Relaxed structures: P63/mmc Ru(0001) on I4/mcm Ta5Ge3(110)

12 cells of Ru(0001) on 2 of Ta5Ge3(110), with [11-20] along [001]; the film is strained by +1.6% and −4.8% in the plane and +1.0% along its normal. The learned potential PET-MAD placed the film on the substrate, for up to three pairs of terminations. DFT then relaxed up to 6 Å on each side of the interface, with the rest of the substrate held and the rest of the film rigid, and the same atoms of each slab alone.

The interface (Ge24Ru72Ta40), relaxed in r2SCAN+rVV10:
136
Lattice="5.142 0 0 0 14.2526 0 0 0 40.32" pbc="T T F"
Ge 1.289 0 7.253
Ge 3.861 0.001 7.254
Ge 1.29 7.127 7.254
Ge 3.86 7.126 7.253
Ta 0.005 2.115 8.359
Ge 2.578 3.561 8.381
Ta 0.006 5.01 8.362
Ta 2.576 9.242 8.359
Ge 0.007 10.687 8.381
Ta 2.578 12.136 8.362
Ta 2.574 1.079 9.438
Ta 2.577 6.042 9.436
Ta 0.003 8.205 9.438
Ta 0.006 13.169 9.436
Ge 5.135 1.186 10.833
Ta 1.29 3.561 10.832
Ta 3.849 3.564 10.833
Ge 5.138 5.941 10.836
Ge 2.564 8.312 10.833
Ta 1.278 10.69 10.833
Ta 3.861 10.687 10.832
Ge 2.567 13.068 10.836
Ta 2.57 1.058 12.286
Ta 2.572 6.069 12.286
Ta 5.141 8.185 12.286
Ta 0.001 13.195 12.286
Ge 2.571 3.563 13.213
Ge 0 10.69 13.213
Ta 0 2.123 13.343
Ta 0 5.003 13.343
Ta 2.571 9.249 13.343
Ta 2.571 12.13 13.343
Ge 1.286 0 14.401
Ge 3.857 0 14.401
Ge 1.286 7.126 14.401
Ge 3.857 7.126 14.401
Ta 2.558 5.012 15.445
Ta 0.014 12.138 15.443
Ta 2.558 2.119 15.452
Ta 0.012 9.244 15.454
Ge 5.124 3.568 15.568
Ge 2.588 10.694 15.569
Ta 5.122 1.084 16.535
Ta 5.123 6.065 16.528
Ta 2.591 8.209 16.535
Ta 2.586 13.19 16.525
Ge 2.566 1.182 17.934
Ta 1.248 3.594 17.94
Ta 3.812 3.581 17.928
Ge 2.51 5.988 17.931
Ge 0.005 8.303 17.941
Ta 1.321 10.717 17.942
Ta 3.899 10.704 17.93
Ge 0.056 13.114 17.932
Ta 2.622 13.323 19.548
Ta 5.092 6.199 19.578
Ta 5.028 0.861 19.778
Ta 2.677 7.997 19.752
Ta 2.378 2.189 20.344
Ge 5.072 3.501 20.28
Ta 0.195 9.321 20.346
Ge 2.642 10.636 20.288
Ta 2.557 5.051 20.353
Ta 0.024 12.18 20.357
Ru 0.795 6.756 21.915
Ru 1.86 13.884 21.899
Ru 0.668 1.918 22.429
Ru 3.321 6.666 22.417
Ru 1.989 9.051 22.413
Ru 4.481 13.783 22.432
Ru 4.527 4.382 22.462
Ru 3.278 11.485 22.471
Ru 3.327 1.83 22.559
Ru 1.916 4.199 22.558
Ru 4.487 8.96 22.593
Ru 0.746 11.334 22.552
Ru 0.702 0.348 24.531
Ru 1.96 7.478 24.53
Ru 3.237 0.315 24.607
Ru 1.985 2.673 24.635
Ru 4.563 2.783 24.592
Ru 3.241 5.11 24.57
Ru 0.668 5.151 24.617
Ru 4.563 7.434 24.612
Ru 0.678 9.804 24.634
Ru 3.234 9.905 24.599
Ru 4.561 12.23 24.576
Ru 1.993 12.278 24.618
Ru 0.679 1.901 26.726
Ru 3.273 1.907 26.731
Ru 1.965 4.293 26.727
Ru 4.537 4.303 26.735
Ru 0.697 6.672 26.721
Ru 3.254 6.668 26.73
Ru 1.98 9.026 26.729
Ru 4.53 9.035 26.732
Ru 0.696 11.42 26.728
Ru 3.265 11.431 26.737
Ru 1.965 13.8 26.724
Ru 4.547 13.795 26.728
Ru 0.687 0.355 28.878
Ru 3.258 0.355 28.878
Ru 1.973 2.73 28.878
Ru 4.544 2.73 28.878
Ru 0.687 5.106 28.878
Ru 3.258 5.106 28.878
Ru 1.973 7.481 28.878
Ru 4.544 7.481 28.878
Ru 0.687 9.856 28.878
Ru 3.258 9.856 28.878
Ru 1.973 12.232 28.878
Ru 4.544 12.232 28.878
Ru 0.689 1.916 31.041
Ru 3.26 1.916 31.041
Ru 1.974 4.292 31.041
Ru 4.545 4.292 31.041
Ru 0.689 6.667 31.041
Ru 3.26 6.667 31.041
Ru 1.974 9.043 31.041
Ru 4.545 9.043 31.041
Ru 0.689 11.418 31.041
Ru 3.26 11.418 31.041
Ru 1.974 13.794 31.041
Ru 4.545 13.794 31.041
Ru 0.69 0.378 33.12
Ru 3.26 0.378 33.12
Ru 1.975 2.754 33.12
Ru 4.546 2.754 33.12
Ru 0.69 5.129 33.12
Ru 3.26 5.129 33.12
Ru 1.975 7.505 33.12
Ru 4.546 7.505 33.12
Ru 0.69 9.88 33.12
Ru 3.26 9.88 33.12
Ru 1.975 12.255 33.12
Ru 4.546 12.255 33.12

The strained slab of P63/mmc Ru(0001) alone (Ru72), relaxed in r2SCAN+rVV10:
72
Lattice="5.142 0 0 0 14.2526 0 0 0 24" pbc="T T F"
Ru 0.685 1.944 6.706
Ru 3.256 1.944 6.706
Ru 1.97 4.319 6.706
Ru 4.541 4.319 6.706
Ru 0.685 6.694 6.706
Ru 3.256 6.694 6.706
Ru 1.97 9.07 6.706
Ru 4.541 9.07 6.706
Ru 0.685 11.445 6.706
Ru 3.256 11.445 6.706
Ru 1.97 13.821 6.706
Ru 4.541 13.821 6.706
Ru 0.685 0.394 8.765
Ru 3.256 0.394 8.765
Ru 1.97 2.769 8.765
Ru 4.541 2.769 8.765
Ru 0.685 5.145 8.765
Ru 3.256 5.145 8.765
Ru 1.97 7.52 8.765
Ru 4.541 7.52 8.765
Ru 0.685 9.896 8.765
Ru 3.256 9.896 8.765
Ru 1.97 12.271 8.765
Ru 4.541 12.271 8.765
Ru 0.685 1.961 10.915
Ru 3.256 1.961 10.915
Ru 1.97 4.336 10.915
Ru 4.541 4.336 10.915
Ru 0.685 6.712 10.915
Ru 3.256 6.712 10.915
Ru 1.97 9.087 10.915
Ru 4.541 9.087 10.915
Ru 0.685 11.463 10.915
Ru 3.256 11.463 10.915
Ru 1.97 13.838 10.915
Ru 4.541 13.838 10.915
Ru 0.685 0.396 13.068
Ru 3.256 0.396 13.068
Ru 1.97 2.771 13.068
Ru 4.541 2.771 13.068
Ru 0.685 5.146 13.068
Ru 3.256 5.146 13.068
Ru 1.97 7.522 13.068
Ru 4.541 7.522 13.068
Ru 0.685 9.897 13.068
Ru 3.256 9.897 13.068
Ru 1.97 12.273 13.068
Ru 4.541 12.273 13.068
Ru 0.686 1.957 15.231
Ru 3.257 1.957 15.231
Ru 1.972 4.333 15.231
Ru 4.542 4.333 15.231
Ru 0.686 6.708 15.231
Ru 3.257 6.708 15.231
Ru 1.972 9.084 15.231
Ru 4.542 9.084 15.231
Ru 0.686 11.459 15.231
Ru 3.257 11.459 15.231
Ru 1.972 13.835 15.231
Ru 4.542 13.835 15.231
Ru 0.687 0.419 17.31
Ru 3.258 0.419 17.31
Ru 1.972 2.795 17.31
Ru 4.543 2.795 17.31
Ru 0.687 5.17 17.31
Ru 3.258 5.17 17.31
Ru 1.972 7.545 17.31
Ru 4.543 7.545 17.31
Ru 0.687 9.921 17.31
Ru 3.258 9.921 17.31
Ru 1.972 12.296 17.31
Ru 4.543 12.296 17.31

The interface (Ge24Ru72Ta40), relaxed in r2SCAN+rVV10:
136
Lattice="5.142 0 0 0 14.2526 0 0 0 40.32" pbc="T T F"
Ge 3.856 7.122 7.121
Ge 1.285 14.249 7.121
Ta 0.009 2.112 8.144
Ge 2.581 3.562 8.099
Ta 0.001 5.012 8.149
Ta 2.58 9.238 8.144
Ge 0.01 10.688 8.099
Ta 2.572 12.139 8.149
Ta 2.672 1.049 9.145
Ta 2.482 6.075 9.143
Ta 0.101 8.175 9.145
Ta 5.053 13.202 9.143
Ta 1.29 3.572 10.544
Ta 3.861 10.698 10.544
Ge 0.025 1.183 10.589
Ta 3.855 3.551 10.55
Ge 5.112 5.943 10.59
Ge 2.596 8.31 10.589
Ta 1.284 10.678 10.55
Ge 2.541 13.07 10.59
Ta 2.575 1.065 12.004
Ta 2.568 6.062 12.004
Ta 0.004 8.191 12.004
Ta 5.139 13.188 12.004
Ge 2.571 3.563 12.942
Ge 0 10.69 12.942
Ta 0 2.123 13.072
Ta 0 5.003 13.072
Ta 2.571 9.249 13.072
Ta 2.571 12.13 13.072
Ge 1.286 0 14.131
Ge 3.857 0 14.131
Ge 1.286 7.126 14.131
Ge 3.857 7.126 14.131
Ta 2.571 2.123 15.189
Ta 2.571 5.003 15.189
Ta 0 9.249 15.189
Ta 0 12.13 15.189
Ge 0 3.563 15.319
Ge 2.571 10.69 15.319
Ta 0.013 1.052 16.25
Ta 5.135 6.084 16.262
Ta 2.574 8.18 16.266
Ta 2.55 13.206 16.251
Ge 2.626 1.211 17.701
Ta 1.28 3.549 17.721
Ta 3.867 3.58 17.712
Ge 2.508 5.929 17.707
Ge 0.042 8.34 17.708
Ta 1.261 10.723 17.717
Ta 3.82 10.684 17.717
Ge 5.05 13.059 17.701
Ta 0.156 1.083 19.069
Ta 4.976 6.054 19.085
Ta 2.728 8.206 19.103
Ta 2.356 13.201 19.074
Ta 2.546 2.177 20.23
Ge 0.046 3.571 20.181
Ta 2.58 4.95 20.219
Ta 5.128 9.321 20.224
Ge 2.478 10.71 20.182
Ta 5.062 12.106 20.216
Ge 3.812 0.038 20.835
Ge 1.282 7.12 20.86
Ru 1.888 13.026 21.921
Ru 0.433 1.405 22.019
Ru 1.729 3.618 22.525
Ru 4.282 3.619 22.513
Ru 3.072 6.138 22.511
Ru 4.418 8.371 22.543
Ru 1.889 8.543 22.643
Ru 0.624 10.848 22.552
Ru 3.218 10.794 22.569
Ru 2.911 1.215 22.747
Ru 0.418 5.911 22.688
Ru 4.541 13.125 22.737
Ru 3.074 4.508 24.619
Ru 0.674 14.072 24.638
Ru 4.401 2.108 24.663
Ru 0.501 4.417 24.711
Ru 1.818 6.862 24.671
Ru 0.566 9.222 24.687
Ru 3.166 9.253 24.708
Ru 1.887 11.643 24.686
Ru 4.457 11.576 24.717
Ru 1.783 2.152 24.778
Ru 4.372 6.859 24.757
Ru 3.166 13.93 24.779
Ru 0.539 1.297 26.831
Ru 3.128 1.297 26.84
Ru 4.384 3.667 26.838
Ru 0.541 6.048 26.837
Ru 3.107 6.048 26.828
Ru 1.849 8.433 26.84
Ru 0.579 10.797 26.827
Ru 3.134 10.809 26.849
Ru 1.849 13.171 26.822
Ru 4.444 13.181 26.842
Ru 1.83 3.696 26.858
Ru 4.412 8.434 26.85
Ru 1.841 2.117 28.99
Ru 4.412 2.117 28.99
Ru 0.556 4.492 28.99
Ru 3.127 4.492 28.99
Ru 1.841 6.867 28.99
Ru 4.412 6.867 28.99
Ru 0.556 9.243 28.99
Ru 3.127 9.243 28.99
Ru 1.841 11.618 28.99
Ru 4.412 11.618 28.99
Ru 0.556 13.994 28.99
Ru 3.127 13.994 28.99
Ru 0.557 1.303 31.153
Ru 3.128 1.303 31.153
Ru 1.843 3.678 31.153
Ru 4.413 3.678 31.153
Ru 0.557 6.054 31.153
Ru 3.128 6.054 31.153
Ru 1.843 8.429 31.153
Ru 4.413 8.429 31.153
Ru 0.557 10.805 31.153
Ru 3.128 10.805 31.153
Ru 1.843 13.18 31.153
Ru 4.413 13.18 31.153
Ru 1.843 2.14 33.232
Ru 4.414 2.14 33.232
Ru 0.558 4.516 33.232
Ru 3.129 4.516 33.232
Ru 1.843 6.891 33.232
Ru 4.414 6.891 33.232
Ru 0.558 9.267 33.232
Ru 3.129 9.267 33.232
Ru 1.843 11.642 33.232
Ru 4.414 11.642 33.232
Ru 0.558 14.017 33.232
Ru 3.129 14.017 33.232

The interface (Ge24Ru72Ta40), relaxed in r2SCAN+rVV10:
136
Lattice="5.142 0 0 0 14.2526 0 0 0 40.32" pbc="T T F"
Ge 2.578 3.557 7.423
Ge 0.007 10.683 7.423
Ta 5.141 2.169 7.581
Ta 0.001 4.955 7.585
Ta 2.57 9.296 7.581
Ta 2.572 12.082 7.585
Ta 2.571 1.031 8.495
Ta 2.575 6.093 8.495
Ta 0 8.158 8.495
Ta 0.004 13.22 8.495
Ta 1.287 3.562 9.894
Ta 3.852 3.564 9.898
Ta 1.281 10.69 9.898
Ta 3.858 10.688 9.894
Ge 5.135 1.177 9.967
Ge 5.137 5.951 9.969
Ge 2.564 8.303 9.967
Ge 2.567 13.077 9.969
Ta 2.569 1.071 11.36
Ta 2.571 6.059 11.359
Ta 5.14 8.198 11.36
Ta 0 13.186 11.359
Ge 2.566 3.566 12.299
Ge 5.137 10.693 12.299
Ta 0 2.123 12.439
Ta 0 5.003 12.439
Ta 2.571 9.249 12.439
Ta 2.571 12.13 12.439
Ge 1.286 0 13.497
Ge 3.857 0 13.497
Ge 1.286 7.126 13.497
Ge 3.857 7.126 13.497
Ta 2.571 2.123 14.555
Ta 2.571 5.003 14.555
Ta 0 9.249 14.555
Ta 0 12.13 14.555
Ge 0 3.563 14.685
Ge 2.571 10.69 14.685
Ta 0 1.057 15.623
Ta 0 6.067 15.618
Ta 2.571 8.177 15.608
Ta 2.571 13.203 15.612
Ge 2.571 1.208 17.1
Ta 1.278 3.56 17.088
Ta 3.863 3.56 17.088
Ge 2.571 5.916 17.1
Ge 5.141 8.333 17.065
Ta 1.296 10.691 17.074
Ta 3.845 10.691 17.074
Ge 5.141 13.047 17.074
Ta 5.141 1.096 18.417
Ta 5.141 6.033 18.4
Ta 2.57 8.248 18.375
Ta 2.57 13.134 18.388
Ge 0 3.569 19.606
Ta 5.141 9.33 19.593
Ta 5.141 12.044 19.605
Ta 2.571 2.144 19.688
Ta 2.57 4.97 19.698
Ge 2.57 10.688 19.652
Ge 1.286 7.21 20.369
Ge 3.854 7.211 20.37
Ge 1.287 14.166 20.392
Ge 3.852 14.165 20.392
Ru 2.567 3.606 22.018
Ru 1.276 10.686 22.076
Ru 3.859 10.684 22.081
Ru 5.139 3.556 22.267
Ru 2.568 8.301 22.341
Ru 5.139 8.342 22.273
Ru 2.568 13.084 22.329
Ru 5.139 13.056 22.283
Ru 1.292 1.295 22.361
Ru 3.843 1.295 22.361
Ru 1.304 5.893 22.377
Ru 3.831 5.893 22.377
Ru 2.567 11.496 24.331
Ru 5.139 11.484 24.296
Ru 5.138 2.051 24.423
Ru 1.286 4.354 24.407
Ru 3.849 4.354 24.406
Ru 2.567 6.766 24.383
Ru 5.138 6.765 24.428
Ru 1.278 9.173 24.373
Ru 3.858 9.173 24.372
Ru 1.282 13.896 24.394
Ru 3.854 13.896 24.394
Ru 2.567 2.023 24.453
Ru 2.567 3.586 26.522
Ru 1.281 5.959 26.538
Ru 3.853 5.959 26.538
Ru 5.138 8.349 26.521
Ru 2.567 8.353 26.516
Ru 1.282 10.726 26.5
Ru 3.853 10.726 26.501
Ru 2.568 13.082 26.526
Ru 5.138 13.078 26.513
Ru 1.278 1.206 26.553
Ru 3.856 1.206 26.553
Ru 5.138 3.592 26.561
Ru 2.567 2.029 28.683
Ru 5.138 2.029 28.683
Ru 1.282 4.404 28.683
Ru 3.853 4.404 28.683
Ru 2.567 6.78 28.683
Ru 5.138 6.78 28.683
Ru 1.282 9.155 28.683
Ru 3.853 9.155 28.683
Ru 2.567 11.531 28.683
Ru 5.138 11.531 28.683
Ru 1.282 13.906 28.683
Ru 3.853 13.906 28.683
Ru 1.283 1.215 30.845
Ru 3.854 1.215 30.845
Ru 2.569 3.591 30.845
Ru 5.14 3.591 30.845
Ru 1.283 5.966 30.845
Ru 3.854 5.966 30.845
Ru 2.569 8.341 30.845
Ru 5.14 8.341 30.845
Ru 1.283 10.717 30.845
Ru 3.854 10.717 30.845
Ru 2.569 13.092 30.845
Ru 5.14 13.092 30.845
Ru 2.57 2.052 32.925
Ru 5.141 2.052 32.925
Ru 1.284 4.428 32.925
Ru 3.855 4.428 32.925
Ru 2.57 6.803 32.925
Ru 5.141 6.803 32.925
Ru 1.284 9.179 32.925
Ru 3.855 9.179 32.925
Ru 2.57 11.554 32.925
Ru 5.141 11.554 32.925
Ru 1.284 13.93 32.925
Ru 3.855 13.93 32.925
